Relaxed crystal structures

La8Si8CO28 (P1), no spin, relaxed in r2SCAN:
{"group": "P1", "cell": {"a": 6.858, "b": 6.968, "c": 12.552, "alpha": 83.39, "beta": 87.46, "gamma": 88.03}, "sites": [["La", "1a", 0.0809, 0.3337, 0.1558], ["La", "1a", 0.9146, 0.6328, 0.832], ["La", "1a", 0.2351, 0.707, 0.3518], ["La", "1a", 0.7602, 0.2892, 0.6324], ["La", "1a", 0.3493, 0.2723, 0.8604], ["La", "1a", 0.6717, 0.7287, 0.1311], ["La", "1a", 0.3471, 0.8774, 0.6432], ["La", "1a", 0.6294, 0.119, 0.3581], ["Si", "1a", 0.1634, 0.8129, 0.0857], ["Si", "1a", 0.847, 0.1876, 0.9148], ["Si", "1a", 0.164, 0.1891, 0.4086], ["Si", "1a", 0.8179, 0.7978, 0.5818], ["Si", "1a", 0.2276, 0.4008, 0.6037], ["Si", "1a", 0.7686, 0.5977, 0.3841], ["Si", "1a", 0.4374, 0.7807, 0.8909], ["Si", "1a", 0.5718, 0.2122, 0.1045], ["O", "1a", 0.0123, 0.3246, 0.951], ["O", "1a", 0.9973, 0.6776, 0.0451], ["O", "1a", -0.001, 0.8557, 0.6456], ["O", "1a", 0.9799, 0.133, 0.3454], ["O", "1a", 0.065, 0.9879, 0.1433], ["O", "1a", 0.1255, 0.0462, 0.7935], ["O", "1a", 0.0686, 0.4231, 0.701], ["O", "1a", 0.9252, 0.5814, 0.2844], ["O", "1a", 0.0995, 0.2818, 0.522], ["O", "1a", 0.8923, 0.7118, 0.468], ["O", "1a", 0.3011, 0.6404, 0.8311], ["O", "1a", 0.7066, 0.3568, 0.16], ["O", "1a", 0.2962, 0.343, 0.3323], ["O", "1a", 0.6902, 0.6372, 0.6557], ["O", "1a", 0.3102, 0.8947, 0.9821], ["O", "1a", 0.701, 0.0985, 0.0135], ["O", "1a", 0.2993, 0.6, 0.5396], ["O", "1a", 0.6961, 0.3972, 0.4474], ["O", "1a", 0.3046, 0.67, 0.1646], ["O", "1a", 0.7107, 0.314, 0.8272], ["O", "1a", 0.3044, 0, 0.443], ["O", "1a", 0.6769, 0.9882, 0.5495], ["O", "1a", 0.383, 0.3112, 0.0474], ["O", "1a", 0.619, 0.6665, 0.9497], ["O", "1a", 0.4059, 0.261, 0.6507], ["O", "1a", 0.591, 0.7375, 0.3384], ["O", "1a", 0.512, 0.9535, 0.8023], ["O", "1a", 0.5198, 0.0326, 0.1933], ["C", "1a", 0.9703, -0.0102, 0.8448]]}

La2Si2O7 (P-1), relaxed in SCAN:
{"group": "P-1", "cell": {"a": 6.801, "b": 6.858, "c": 12.501, "alpha": 82.94, "beta": 88.35, "gamma": 88.7}, "sites": [["La", "2i", 0.0806, 0.3331, 0.1557], ["La", "2i", 0.2391, 0.7131, 0.3527], ["La", "2i", 0.3213, 0.2606, 0.8619], ["La", "2i", 0.3692, 0.867, 0.6398], ["Si", "2i", 0.1632, 0.8137, 0.0892], ["Si", "2i", 0.1634, 0.1932, 0.4119], ["Si", "2i", 0.2259, 0.395, 0.6075], ["Si", "2i", 0.4302, 0.7812, 0.897], ["O", "2i", 0.002, 0.3282, 0.9508], ["O", "2i", 0.0182, 0.8671, 0.6547], ["O", "2i", 0.0586, 0.9823, 0.1493], ["O", "2i", 0.0744, 0.4152, 0.7087], ["O", "2i", 0.0924, 0.2834, 0.5242], ["O", "2i", 0.2932, 0.6346, 0.8402], ["O", "2i", 0.2979, 0.3504, 0.3366], ["O", "2i", 0.3005, 0.9021, 0.9836], ["O", "2i", 0.304, 0.5961, 0.5435], ["O", "2i", 0.3104, 0.6717, 0.167], ["O", "2i", 0.3071, 0.0038, 0.4474], ["O", "2i", 0.3791, 0.3169, 0.0442], ["O", "2i", 0.4013, 0.2488, 0.6542], ["O", "2i", 0.4879, 0.9582, 0.8044]]}
